Relaxed crystal structures

B5AsN4 (P-3m1), relaxed in r2SCAN+rVV10:
{"group": "P-3m1", "cell": {"a": 2.534, "c": 37.546}, "sites": [["B", "2c", 0, 0, 0.1451], ["B", "2d", "1/3", "2/3", 0.2319], ["B", "2d", "1/3", "2/3", 0.4056], ["B", "2d", "1/3", "2/3", 0.4923], ["B", "2d", "1/3", "2/3", 0.6813], ["As", "2d", "1/3", "2/3", 0.0479], ["N", "2c", 0, 0, 0.2319], ["N", "2c", 0, 0, 0.4055], ["N", "2d", "1/3", "2/3", 0.3187], ["N", "2d", "1/3", "2/3", 0.8549]]}

B5AsN4 (P21), relaxed in r2SCAN+rVV10:
{"group": "P2_1", "cell": {"a": 3.415, "b": 4.344, "c": 13.134, "beta": 94.05}, "sites": [["B", "2a", 0.2458, -0.0116, 0.0746], ["As", "2a", 0.7629, 0.2698, 0.0638], ["B", "2a", 0.0828, 0.5, 0.1797], ["N", "2a", 0.209, 0.812, 0.1726], ["B", "2a", 0.2337, 0.9821, 0.2679], ["N", "2a", 0.1899, 0.3163, 0.2697], ["B", "2a", 0.3175, 0.4821, 0.3621], ["N", "2a", 0.3143, 0.8155, 0.3624], ["B", "2a", 0.4351, 0.9821, 0.4544], ["N", "2a", 0.4418, 0.3153, 0.4538]]}

B5AsN4 (P21), relaxed in r2SCAN+rVV10:
{"group": "P2_1", "cell": {"a": 3.457, "b": 4.36, "c": 51.521, "beta": 90.82}, "sites": [["B", "2a", 0.7536, 0.5115, 0.0166], ["As", "2a", 0.2536, 0.7613, 0.0169], ["B", "2a", 0.2602, 0.0122, 0.0504], ["As", "2a", 0.7604, 0.2615, 0.05], ["B", "2a", 0.7676, 0.5104, 0.0834], ["As", "2a", 0.2701, 0.7621, 0.0839], ["B", "2a", 0.2494, 0.9906, 0.119], ["As", "2a", 0.7748, 0.2691, 0.117], ["B", "2a", 0.0715, 0.5, 0.1461], ["N", "2a", 0.1958, 0.8118, 0.144], ["B", "2a", 0.2116, 0.9822, 0.1682], ["N", "2a", 0.1698, 0.3162, 0.1688], ["B", "2a", 0.286, 0.4822, 0.1921], ["N", "2a", 0.2829, 0.8154, 0.1921], ["B", "2a", 0.3958, 0.9823, 0.2152], ["N", "2a", 0.3992, 0.3152, 0.2151], ["B", "2a", 0.5187, 0.4823, 0.2381], ["N", "2a", 0.5157, 0.8152, 0.2382], ["B", "2a", 0.6428, 0.9823, 0.261], ["N", "2a", 0.6431, 0.3152, 0.261], ["B", "2a", 0.7708, 0.4823, 0.2838], ["N", "2a", 0.7707, 0.8152, 0.2838], ["B", "2a", 0.8997, 0.9823, 0.3066], ["N", "2a", 0.8996, 0.3153, 0.3066], ["B", "2a", 0.029, 0.4823, 0.3293], ["N", "2a", 0.0291, 0.8153, 0.3293], ["B", "2a", 0.1586, 0.9823, 0.3521], ["N", "2a", 0.1586, 0.3153, 0.3521], ["B", "2a", 0.2881, 0.4823, 0.3748], ["N", "2a", 0.2881, 0.8153, 0.3748], ["B", "2a", 0.4176, 0.9823, 0.3976], ["N", "2a", 0.4176, 0.3153, 0.3976], ["B", "2a", 0.547, 0.4823, 0.4204], ["N", "2a", 0.547, 0.8153, 0.4204], ["B", "2a", 0.6765, 0.9823, 0.4431], ["N", "2a", 0.6765, 0.3153, 0.4431], ["B", "2a", 0.8059, 0.4823, 0.4659], ["N", "2a", 0.8059, 0.8153, 0.4659], ["B", "2a", 0.9353, 0.9823, 0.4886], ["N", "2a", 0.9353, 0.3152, 0.4886]]}

B5AsN4 (P1), relaxed in r2SCAN+rVV10:
{"group": "P1", "cell": {"a": 3.359, "b": 4.969, "c": 11.992, "alpha": 90.14, "beta": 81.94, "gamma": 91.99}, "sites": [["B", "1a", 0.214, 0, 0.0765], ["As", "1a", 0.7585, 0.2507, 0.0598], ["B", "1a", 0.8314, 0.5069, 0.9285], ["As", "1a", 0.327, 0.7595, 0.9382], ["N", "1a", 0.0578, 0.9014, 0.1938], ["N", "1a", 0.8801, 0.3863, 0.2019], ["B", "1a", 0.9664, 0.1432, 0.2599], ["B", "1a", 0.9734, 0.645, 0.2508], ["N", "1a", 0.9787, 0.1442, 0.3784], ["N", "1a", 0.9887, 0.6446, 0.3739], ["B", "1a", 0.9964, 0.3965, 0.4353], ["B", "1a", 1.017, 0.8943, 0.4341], ["N", "1a", 0.0402, 0.3958, 0.5539], ["N", "1a", 0.0699, 0.8984, 0.5523], ["B", "1a", 0.0745, 0.1481, 0.6135], ["B", "1a", 0.0817, 0.6476, 0.6097], ["N", "1a", 0.103, 0.1502, 0.7361], ["N", "1a", 0.1243, 0.6487, 0.7268], ["B", "1a", 0.0268, 0.406, 0.7948], ["B", "1a", 0.173, 0.8964, 0.7851]]}

B5AsN4 (P1), relaxed in r2SCAN+rVV10:
{"group": "P1", "cell": {"a": 3.391, "b": 4.974, "c": 46.048, "alpha": 89.98, "beta": 88.26, "gamma": 90.21}, "sites": [["B", "1a", 0.224, 0, 0.0194], ["As", "1a", 0.7664, 0.2615, 0.0161], ["B", "1a", 0.7807, 0.5242, 0.9824], ["As", "1a", 0.2818, 0.7626, 0.9829], ["B", "1a", 0.2942, 0.018, 0.9469], ["As", "1a", 0.7946, 0.2653, 0.9466], ["B", "1a", 0.809, 0.5182, 0.9103], ["As", "1a", 0.3093, 0.7672, 0.9105], ["B", "1a", 0.324, 0.0181, 0.8741], ["As", "1a", 0.8245, 0.2673, 0.8739], ["B", "1a", 0.8391, 0.5183, 0.8375], ["As", "1a", 0.3394, 0.7671, 0.8377], ["B", "1a", 0.3539, 0.0223, 0.8017], ["As", "1a", 0.8534, 0.2664, 0.8011], ["B", "1a", 0.8832, 0.507, 0.7646], ["As", "1a", 0.3692, 0.7699, 0.7663], ["N", "1a", 0.1213, 0.9033, 0.0495], ["N", "1a", 0.9523, 0.3913, 0.0523], ["B", "1a", 0.0675, 0.1461, 0.067], ["B", "1a", 0.0713, 0.648, 0.0646], ["N", "1a", 0.1494, 0.1465, 0.0972], ["N", "1a", 0.1551, 0.6466, 0.0958], ["B", "1a", 0.2045, 0.3991, 0.1116], ["B", "1a", 0.2174, 0.8943, 0.1113], ["N", "1a", 0.332, 0.3979, 0.1413], ["N", "1a", 0.3397, 0.8959, 0.1411], ["B", "1a", 0.4028, 0.1471, 0.1558], ["B", "1a", 0.4044, 0.6469, 0.156], ["N", "1a", 0.5427, 0.1473, 0.1852], ["N", "1a", 0.5436, 0.6472, 0.1853], ["B", "1a", 0.6134, 0.3972, 0.1999], ["B", "1a", 0.6139, 0.8976, 0.1999], ["N", "1a", 0.7573, 0.3975, 0.2291], ["N", "1a", 0.7577, 0.8977, 0.2291], ["B", "1a", 0.8288, 0.1478, 0.2438], ["B", "1a", 0.8287, 0.6478, 0.2438], ["N", "1a", 0.9737, 0.148, 0.273], ["N", "1a", 0.9737, 0.648, 0.2729], ["B", "1a", 0.0451, 0.3982, 0.2876], ["B", "1a", 0.0452, 0.8981, 0.2876], ["N", "1a", 0.1904, 0.3984, 0.3168], ["N", "1a", 0.1904, 0.8984, 0.3168], ["B", "1a", 0.2619, 0.1485, 0.3314], ["B", "1a", 0.2619, 0.6485, 0.3314], ["N", "1a", 0.4072, 0.1488, 0.3606], ["N", "1a", 0.4072, 0.6488, 0.3606], ["B", "1a", 0.4787, 0.3989, 0.3752], ["B", "1a", 0.4787, 0.8989, 0.3752], ["N", "1a", 0.6241, 0.3992, 0.4044], ["N", "1a", 0.6241, 0.8992, 0.4044], ["B", "1a", 0.6956, 0.1493, 0.419], ["B", "1a", 0.6956, 0.6493, 0.419], ["N", "1a", 0.8409, 0.1495, 0.4482], ["N", "1a", 0.8409, 0.6495, 0.4482], ["B", "1a", 0.9124, 0.3997, 0.4628], ["B", "1a", 0.9124, 0.8997, 0.4628], ["N", "1a", 1.0577, 0.3999, 0.492], ["N", "1a", 1.0577, 0.8999, 0.492], ["B", "1a", 0.1292, 0.1501, 0.5066], ["B", "1a", 0.1292, 0.6501, 0.5066], ["N", "1a", 0.2744, 0.1503, 0.5358], ["N", "1a", 0.2744, 0.6503, 0.5358], ["B", "1a", 0.3455, 0.4005, 0.5505], ["B", "1a", 0.3458, 0.9003, 0.5504], ["N", "1a", 0.4899, 0.4008, 0.5797], ["N", "1a", 0.4906, 0.9005, 0.5796], ["B", "1a", 0.5604, 0.1508, 0.5943], ["B", "1a", 0.5612, 0.6509, 0.5944], ["N", "1a", 0.7021, 0.151, 0.6235], ["N", "1a", 0.7039, 0.6512, 0.6236], ["B", "1a", 0.7677, 0.4002, 0.6384], ["B", "1a", 0.7737, 0.9021, 0.6383], ["N", "1a", 0.8952, 0.3996, 0.668], ["N", "1a", 0.9128, 0.9032, 0.6677], ["B", "1a", 0.9595, 0.1518, 0.6834], ["B", "1a", 0.9645, 0.6511, 0.6822], ["N", "1a", 1.0572, 0.1529, 0.7144], ["N", "1a", 1.0757, 0.6508, 0.7119], ["B", "1a", 1.0134, 0.4098, 0.7298], ["B", "1a", 1.1507, 0.8976, 0.7269]]}

B5AsN4 (P1), no spin, relaxed in r2SCAN+rVV10:
{"group": "P1", "cell": {"a": 3.404, "b": 4.982, "c": 47.719, "alpha": 89.86, "beta": 90.5, "gamma": 88.78}, "sites": [["B", "1a", 0.12, 0.99, 0.0195], ["B", "1a", 0.9762, 0.3257, 0.0186], ["B", "1a", 0.8297, 0.5066, 0.9901], ["As", "1a", 0.3196, 0.7562, 0.9878], ["B", "1a", 0.3163, 0.0136, 0.9533], ["As", "1a", 0.8123, 0.262, 0.9542], ["B", "1a", 0.811, 0.5114, 0.9188], ["As", "1a", 0.3093, 0.7617, 0.9185], ["B", "1a", 0.307, 0.0147, 0.8835], ["As", "1a", 0.8047, 0.2626, 0.8836], ["B", "1a", 0.8029, 0.5128, 0.8485], ["As", "1a", 0.2992, 0.7524, 0.8482], ["B", "1a", 0.2955, 0.0666, 0.8221], ["As", "1a", 0.7902, 0.269, 0.8117], ["As", "1a", 0.2717, 0.4117, 0.7433], ["As", "1a", 0.7427, 0.7736, 0.7423], ["N", "1a", 0.0993, 0.9051, 0.0481], ["N", "1a", 0.0505, 0.3989, 0.0481], ["B", "1a", 0.1225, 0.1529, 0.0639], ["B", "1a", 0.1257, 0.6489, 0.0621], ["N", "1a", 0.2377, 0.1489, 0.0927], ["N", "1a", 0.2402, 0.6478, 0.0917], ["B", "1a", 0.3081, 0.3989, 0.1066], ["B", "1a", 0.311, 0.8951, 0.1064], ["N", "1a", 0.4562, 0.3951, 0.135], ["N", "1a", 0.4579, 0.8936, 0.1349], ["B", "1a", 0.5335, 0.1428, 0.1491], ["B", "1a", 0.5346, 0.643, 0.1492], ["N", "1a", 0.6912, 0.1401, 0.1773], ["N", "1a", 0.6919, 0.6402, 0.1774], ["B", "1a", 0.7702, 0.3885, 0.1915], ["B", "1a", 0.7704, 0.8888, 0.1915], ["N", "1a", 0.9304, 0.3858, 0.2196], ["N", "1a", 0.9305, 0.8859, 0.2196], ["B", "1a", 1.0097, 0.1344, 0.2337], ["B", "1a", 1.0096, 0.6344, 0.2337], ["N", "1a", 0.1705, 0.1316, 0.2618], ["N", "1a", 0.1705, 0.6315, 0.2618], ["B", "1a", 0.2497, 0.3801, 0.2759], ["B", "1a", 0.2497, 0.8801, 0.2759], ["N", "1a", 0.4107, 0.3773, 0.304], ["N", "1a", 0.4107, 0.8772, 0.304], ["B", "1a", 0.49, 0.1258, 0.3181], ["B", "1a", 0.49, 0.6258, 0.3181], ["N", "1a", 0.6511, 0.123, 0.3462], ["N", "1a", 0.6511, 0.623, 0.3462], ["B", "1a", 0.7304, 0.3715, 0.3603], ["B", "1a", 0.7304, 0.8715, 0.3603], ["N", "1a", 0.8914, 0.3687, 0.3884], ["N", "1a", 0.8914, 0.8687, 0.3884], ["B", "1a", 0.9707, 0.1172, 0.4025], ["B", "1a", 0.9707, 0.6172, 0.4025], ["N", "1a", 1.1317, 0.1144, 0.4306], ["N", "1a", 1.1317, 0.6144, 0.4306], ["B", "1a", 0.211, 0.3629, 0.4448], ["B", "1a", 0.211, 0.8629, 0.4448], ["N", "1a", 0.372, 0.3601, 0.4728], ["N", "1a", 0.372, 0.8601, 0.4728], ["B", "1a", 0.4512, 0.1086, 0.487], ["B", "1a", 0.4512, 0.6086, 0.487], ["N", "1a", 0.612, 0.1058, 0.5151], ["N", "1a", 0.612, 0.6058, 0.5151], ["B", "1a", 0.6908, 0.3544, 0.5292], ["B", "1a", 0.691, 0.8542, 0.5292], ["N", "1a", 0.8504, 0.3516, 0.5573], ["N", "1a", 0.851, 0.8514, 0.5573], ["B", "1a", 0.9282, 0.1, 0.5714], ["B", "1a", 0.9289, 0.6, 0.5715], ["N", "1a", 1.0838, 0.0972, 0.5997], ["N", "1a", 1.0855, 0.5973, 0.5997], ["B", "1a", 1.1561, 0.3452, 0.614], ["B", "1a", 1.1604, 0.8465, 0.6139], ["N", "1a", 0.2947, 0.3419, 0.6427], ["N", "1a", 0.3081, 0.8445, 0.6424], ["B", "1a", 0.3583, 0.0917, 0.6575], ["B", "1a", 0.3639, 0.5922, 0.6567], ["N", "1a", 0.4567, 0.0898, 0.6875], ["N", "1a", 0.4746, 0.5902, 0.6857], ["B", "1a", 0.4283, 0.347, 0.7017], ["B", "1a", 0.541, 0.8343, 0.7011]]}

BAs (P63/mmc), no spin, relaxed in r2SCAN+rVV10:
{"group": "P6_3/mmc", "cell": {"a": 3.363, "c": 8.155}, "sites": [["B", "2c", "1/3", "2/3", 0.25], ["As", "2d", "1/3", "2/3", 0.75]]}

B5AsN4 (P21/c), relaxed in r2SCAN+rVV10:
{"group": "P2_1/c", "cell": {"a": 21.201, "b": 5.011, "c": 8.654, "beta": 100.78}, "sites": [["B", "4e", 0.0326, 0.0926, 0.1697], ["B", "4e", 0.0368, 0.5417, 0.4844], ["B", "4e", 0.2651, 0, 0.1421], ["B", "4e", 0.2648, -0.0001, 0.6418], ["B", "4e", 0.2649, 0.25, 0.392], ["B", "4e", 0.2652, 0.7498, 0.8921], ["B", "4e", 0.4216, 0, 0.381], ["B", "4e", 0.4216, 0, 0.881], ["B", "4e", 0.4216, 0.25, 0.131], ["B", "4e", 0.4216, 0.75, 0.131], ["As", "4e", 0.0508, 0.0469, 0.7672], ["As", "4e", 0.1051, 0.687, 0.6588], ["N", "4e", 0.2643, 0.25, 0.0585], ["N", "4e", 0.2646, 0.5001, 0.3086], ["N", "4e", 0.2659, 0.0002, 0.3092], ["N", "4e", 0.2653, 0.75, 0.0589], ["N", "4e", 0.4215, 0, 0.0478], ["N", "4e", 0.4216, 0, 0.5478], ["N", "4e", 0.4216, 0.25, 0.2978], ["N", "4e", 0.4216, 0.75, 0.2978]]}
